Relaxed structures: I4/mmm Rb2HgO2(110) on Fd-3m Si(111)

3 cells of Rb2HgO2(110) on 10 of Si(111), with [1-11] along [10-1]; the film is strained by +4.6% and −1.3% in the plane and −1.5% along its normal. The learned potential PET-MAD placed the film on the substrate, for up to three pairs of terminations. DFT then relaxed up to 6 Å on each side of the interface, with the rest of the substrate held and the rest of the film rigid, and the same atoms of each slab alone.

The interface (10 H, 21 Hg, 42 O, 42 Rb and 160 Si atoms), relaxed in r2SCAN+rVV10:
275
Lattice="-7.6806 0 0 -1.9202 -16.629 0 0 0 60.48" pbc="T T F"
H -9.589 -16.623 7.931
H -5.749 -16.623 7.931
H -7.669 -13.297 7.931
H -3.829 -13.297 7.931
H -5.749 -9.972 7.931
H -1.909 -9.972 7.931
H -7.669 -6.646 7.931
H -3.829 -6.646 7.931
H -5.749 -3.32 7.931
H -1.909 -3.32 7.931
Si -9.592 -16.625 9.425
Si -5.752 -16.625 9.425
Si -7.672 -13.299 9.425
Si -3.832 -13.299 9.425
Si -5.752 -9.973 9.425
Si -1.911 -9.973 9.425
Si -7.672 -6.648 9.425
Si -3.832 -6.648 9.425
Si -5.752 -3.322 9.425
Si -1.912 -3.322 9.425
Si -7.673 -15.518 10.181
Si -3.833 -15.518 10.181
Si -5.753 -12.192 10.181
Si -1.912 -12.192 10.181
Si -7.673 -8.866 10.181
Si -3.833 -8.866 10.181
Si -5.753 -5.54 10.181
Si -1.913 -5.54 10.181
Si -7.673 -2.215 10.181
Si -3.833 -2.215 10.181
Si -7.671 -15.517 12.53
Si -3.831 -15.517 12.53
Si -5.751 -12.191 12.53
Si -1.911 -12.191 12.53
Si -7.671 -8.865 12.53
Si -3.831 -8.865 12.53
Si -5.751 -5.539 12.53
Si -1.911 -5.539 12.53
Si -7.671 -2.214 12.53
Si -3.831 -2.214 12.53
Si -5.751 -14.409 13.309
Si -1.911 -14.409 13.309
Si -7.671 -11.083 13.309
Si -3.831 -11.083 13.309
Si -5.751 -7.757 13.309
Si -1.911 -7.757 13.309
Si -7.671 -4.431 13.309
Si -3.831 -4.431 13.309
Si -5.751 -1.106 13.309
Si -1.911 -1.106 13.309
Si -5.76 -14.412 15.656
Si -1.92 -14.412 15.656
Si -7.681 -11.086 15.656
Si -3.84 -11.086 15.656
Si -5.76 -7.76 15.656
Si -1.92 -7.76 15.656
Si -7.681 -4.434 15.656
Si -3.84 -4.434 15.656
Si -5.76 -1.109 15.656
Si -1.92 -1.109 15.656
Si -7.681 -13.303 16.44
Si -3.84 -13.303 16.44
Si -5.76 -9.977 16.44
Si -1.92 -9.977 16.44
Si -7.681 -6.652 16.44
Si -3.84 -6.652 16.44
Si -5.76 -3.326 16.44
Si -1.92 -3.326 16.44
Si -3.84 0 16.44
Si 0 0 16.44
Si -7.681 -13.303 18.792
Si -3.84 -13.303 18.792
Si -5.76 -9.977 18.792
Si -1.92 -9.977 18.792
Si -7.681 -6.652 18.792
Si -3.84 -6.652 18.792
Si -5.76 -3.326 18.792
Si -1.92 -3.326 18.792
Si -3.84 0 18.792
Si 0 0 18.792
Si -7.681 -15.52 19.576
Si -3.84 -15.52 19.576
Si -5.76 -12.195 19.576
Si -1.92 -12.195 19.576
Si -7.681 -8.869 19.576
Si -3.84 -8.869 19.576
Si -5.76 -5.543 19.576
Si -1.92 -5.543 19.576
Si -7.681 -2.217 19.576
Si -3.84 -2.217 19.576
Si -7.681 -15.52 21.927
Si -3.84 -15.52 21.927
Si -5.76 -12.195 21.927
Si -1.92 -12.195 21.927
Si -7.681 -8.869 21.927
Si -3.84 -8.869 21.927
Si -5.76 -5.543 21.927
Si -1.92 -5.543 21.927
Si -7.681 -2.217 21.927
Si -3.84 -2.217 21.927
Si -5.76 -14.412 22.711
Si -1.92 -14.412 22.711
Si -7.681 -11.086 22.711
Si -3.84 -11.086 22.711
Si -5.76 -7.76 22.711
Si -1.92 -7.76 22.711
Si -7.681 -4.434 22.711
Si -3.84 -4.434 22.711
Si -5.76 -1.109 22.711
Si -1.92 -1.109 22.711
Si -5.76 -14.412 25.063
Si -1.92 -14.412 25.063
Si -7.681 -11.086 25.063
Si -3.84 -11.086 25.063
Si -5.76 -7.76 25.063
Si -1.92 -7.76 25.063
Si -7.681 -4.434 25.063
Si -3.84 -4.434 25.063
Si -5.76 -1.109 25.063
Si -1.92 -1.109 25.063
Si -7.681 -13.303 25.847
Si -3.84 -13.303 25.847
Si -5.76 -9.977 25.847
Si -1.92 -9.977 25.847
Si -7.681 -6.652 25.847
Si -3.84 -6.652 25.847
Si -5.76 -3.326 25.847
Si -1.92 -3.326 25.847
Si -3.84 0 25.847
Si 0 0 25.847
Si -5.766 -16.616 28.199
Si -1.926 -16.617 28.21
Si -7.643 -13.313 28.202
Si -3.844 -13.291 28.203
Si -5.751 -9.971 28.214
Si -1.895 -9.942 28.215
Si -3.845 -6.675 28.217
Si -7.684 -6.647 28.209
Si -5.774 -3.331 28.178
Si -1.932 -3.324 28.204
Si -1.888 -12.197 28.904
Si -3.872 -2.208 28.948
Si -7.682 -15.52 29.015
Si -3.85 -15.499 29.005
Si -5.752 -12.184 29.02
Si -7.651 -8.843 29.029
Si -5.752 -5.53 28.985
Si -1.941 -5.541 28.989
Si -7.678 -2.213 28.951
Si -3.831 -8.884 29.053
Si -1.851 -12.064 31.27
Si -7.668 -2.294 31.273
Si -3.912 -2.12 31.32
Si -7.635 -15.55 31.41
Si -3.941 -15.466 31.4
Si -5.835 -12.165 31.376
Si -7.614 -8.819 31.383
Si -3.808 -8.846 31.428
Si -1.846 -5.581 31.379
Si -5.889 -5.517 31.378
Si -1.923 -14.341 31.596
Si -3.852 -4.432 31.572
Si -1.866 -1.118 31.977
Si -3.857 -11.126 32.096
Si -7.688 -10.986 32.229
Si -5.817 -14.317 32.344
Si -1.861 -7.803 32.271
Si -5.703 -7.698 32.271
Si -7.743 -4.381 32.323
Si -5.894 -1.132 32.283
O -5.817 -14.325 33.947
O -1.836 -7.791 33.878
O -5.603 -7.536 33.872
O -5.985 -1.17 33.889
Hg -3.006 -12.124 34.163
Hg -2.241 -2.033 34.163
Rb -2.19 -15.734 34.976
Rb -5.638 -3.801 35.019
Rb -3.811 -9.022 35.213
Rb -2.053 -5.496 35.2
Rb -7.128 -12.195 35.296
Rb -6.21 -16.496 35.449
Hg -7.355 -8.223 35.447
O -1.998 -13.157 35.559
O -3.034 -2.981 35.726
Rb -2.709 -12.422 38.026
O -4.075 -9.77 38.111
O -6.097 -4.377 38.094
Hg -4.054 -16.202 38.249
O -2.146 -15.728 38.164
Hg -5.895 -10.54 38.209
Rb -4.707 -6.928 38.198
O -2.078 -5.872 38.183
Hg -7.922 -5.138 38.164
Rb -6.535 -1.515 38.238
Rb -7.445 -14.243 38.291
O -7.68 -11.376 38.266
Rb -1.495 -8.812 38.276
Rb -3.444 -3.248 38.251
O -4.053 -0.048 38.272
Rb -9.429 -15.326 41.036
O -6.911 -13.907 41.032
Hg -5.006 -13.405 41.036
O -3.099 -12.92 41.036
Rb -8.263 -11.498 41.035
Rb -3.669 -9.783 41.036
O -1.15 -8.364 41.032
Hg -6.927 -7.862 41.036
O -5.019 -7.377 41.036
Rb -2.503 -5.955 41.035
Rb -5.589 -4.24 41.036
O -3.07 -2.821 41.032
Hg -1.166 -2.319 41.036
O -6.939 -1.834 41.036
Rb -4.423 -0.412 41.035
Hg -4.046 -16.176 43.883
O -2.139 -15.692 43.883
Rb -7.303 -14.269 43.881
Rb -2.709 -12.555 43.883
O -7.871 -11.135 43.879
Hg -5.967 -10.633 43.883
O -4.059 -10.149 43.883
Rb -1.543 -8.726 43.881
Rb -4.629 -7.012 43.883
O -2.11 -5.592 43.879
Hg -7.887 -5.09 43.883
O -5.979 -4.606 43.883
Rb -3.463 -3.183 43.881
Rb -6.549 -1.469 43.883
O -4.03 -0.049 43.879
Rb -9.429 -15.326 46.729
O -6.911 -13.907 46.725
Hg -5.006 -13.405 46.729
O -3.099 -12.92 46.729
Rb -8.263 -11.498 46.728
Rb -3.669 -9.783 46.729
O -1.15 -8.364 46.725
Hg -6.927 -7.862 46.729
O -5.019 -7.377 46.729
Rb -2.503 -5.955 46.728
Rb -5.589 -4.24 46.729
O -3.07 -2.821 46.725
Hg -1.166 -2.319 46.729
O -6.939 -1.834 46.729
Rb -4.423 -0.412 46.728
Hg -4.051 -16.177 49.632
O -2.203 -15.472 49.633
Rb -7.289 -14.296 49.567
Rb -2.732 -12.517 49.568
O -7.818 -11.345 49.633
Hg -5.971 -10.634 49.632
O -4.124 -9.929 49.633
Rb -1.529 -8.753 49.567
Rb -4.652 -6.974 49.568
O -2.058 -5.802 49.633
Hg -7.891 -5.091 49.632
O -6.044 -4.386 49.633
Rb -3.449 -3.21 49.567
Rb -6.572 -1.431 49.568
O -3.978 -0.259 49.633
O -6.842 -14.162 52.388
Hg -5.016 -13.408 52.407
O -3.189 -12.661 52.383
O -1.082 -8.619 52.388
Hg -6.936 -7.865 52.407
O -5.109 -7.118 52.383
O -3.002 -3.076 52.388
Hg -1.176 -2.322 52.407
O -7.029 -1.575 52.383
Rb -9.425 -15.229 52.467
Rb -8.283 -11.587 52.467
Rb -3.664 -9.686 52.467
Rb -2.523 -6.044 52.467
Rb -5.584 -4.143 52.467
Rb -4.443 -0.501 52.467

The strained slab of I4/mmm Rb2HgO2(110) alone (21 Hg, 42 O and 42 Rb atoms), relaxed in r2SCAN+rVV10:
105
Lattice="-7.6806 0 0 -1.9202 -16.629 0 0 0 30.24" pbc="T T F"
Rb -9.363 -15.189 6.557
O -6.774 -14.132 6.633
Hg -4.951 -13.374 6.63
O -3.128 -12.616 6.636
Rb -8.219 -11.556 6.557
Rb -3.602 -9.647 6.557
O -1.013 -8.589 6.633
Hg -6.871 -7.831 6.63
O -5.048 -7.073 6.636
Rb -2.458 -6.013 6.556
Rb -5.522 -4.104 6.558
O -2.933 -3.046 6.634
Hg -1.11 -2.288 6.631
O -6.968 -1.53 6.636
Rb -4.378 -0.47 6.557
Hg -3.986 -16.145 9.384
O -2.146 -15.428 9.386
Rb -7.215 -14.27 9.439
Rb -2.676 -12.478 9.439
O -7.746 -11.32 9.384
Hg -5.906 -10.602 9.384
O -4.066 -9.885 9.386
Rb -1.454 -8.726 9.439
Rb -4.598 -6.935 9.439
O -1.986 -5.777 9.383
Hg -7.827 -5.059 9.384
O -5.987 -4.342 9.386
Rb -3.376 -3.184 9.439
Rb -6.517 -1.391 9.44
O -3.906 -0.234 9.384
Rb -9.365 -15.291 12.274
O -6.846 -13.872 12.27
Hg -4.942 -13.37 12.274
O -3.034 -12.885 12.274
Rb -8.199 -11.463 12.272
Rb -3.604 -9.748 12.274
O -1.085 -8.329 12.27
Hg -6.862 -7.827 12.274
O -4.955 -7.342 12.274
Rb -2.438 -5.92 12.272
Rb -5.524 -4.205 12.274
O -3.006 -2.786 12.27
Hg -1.102 -2.284 12.274
O -6.875 -1.799 12.274
Rb -4.359 -0.377 12.272
Hg -3.982 -16.141 15.12
O -2.074 -15.657 15.12
Rb -7.239 -14.234 15.119
Rb -2.644 -12.52 15.12
O -7.806 -11.1 15.116
Hg -5.902 -10.598 15.12
O -3.994 -10.114 15.12
Rb -1.478 -8.691 15.119
Rb -4.564 -6.977 15.12
O -2.046 -5.557 15.116
Hg -7.822 -5.055 15.12
O -5.915 -4.571 15.12
Rb -3.399 -3.148 15.119
Rb -6.485 -1.434 15.12
O -3.966 -0.014 15.116
Rb -9.365 -15.291 17.967
O -6.846 -13.872 17.963
Hg -4.942 -13.37 17.967
O -3.034 -12.885 17.967
Rb -8.199 -11.463 17.965
Rb -3.604 -9.748 17.967
O -1.085 -8.329 17.963
Hg -6.862 -7.827 17.967
O -4.955 -7.342 17.967
Rb -2.438 -5.92 17.965
Rb -5.524 -4.205 17.967
O -3.006 -2.786 17.963
Hg -1.102 -2.284 17.967
O -6.875 -1.799 17.967
Rb -4.359 -0.377 17.965
Rb -7.225 -14.261 20.804
Rb -2.667 -12.482 20.805
Rb -1.464 -8.718 20.804
Rb -4.587 -6.939 20.805
Rb -3.384 -3.175 20.804
Rb -6.508 -1.397 20.805
Hg -3.986 -16.142 20.869
O -2.139 -15.437 20.87
O -7.754 -11.31 20.871
Hg -5.907 -10.599 20.869
O -4.059 -9.894 20.87
O -1.993 -5.767 20.871
Hg -7.827 -5.056 20.869
O -5.979 -4.351 20.87
O -3.914 -0.224 20.871
O -6.778 -14.127 23.626
Hg -4.952 -13.373 23.644
O -3.125 -12.626 23.621
O -1.017 -8.584 23.626
Hg -6.872 -7.83 23.644
O -5.045 -7.083 23.621
O -2.937 -3.041 23.626
Hg -1.111 -2.287 23.644
O -6.965 -1.54 23.621
Rb -9.36 -15.194 23.705
Rb -8.219 -11.552 23.704
Rb -3.6 -9.651 23.705
Rb -2.458 -6.009 23.704
Rb -5.52 -4.108 23.705
Rb -4.378 -0.466 23.704
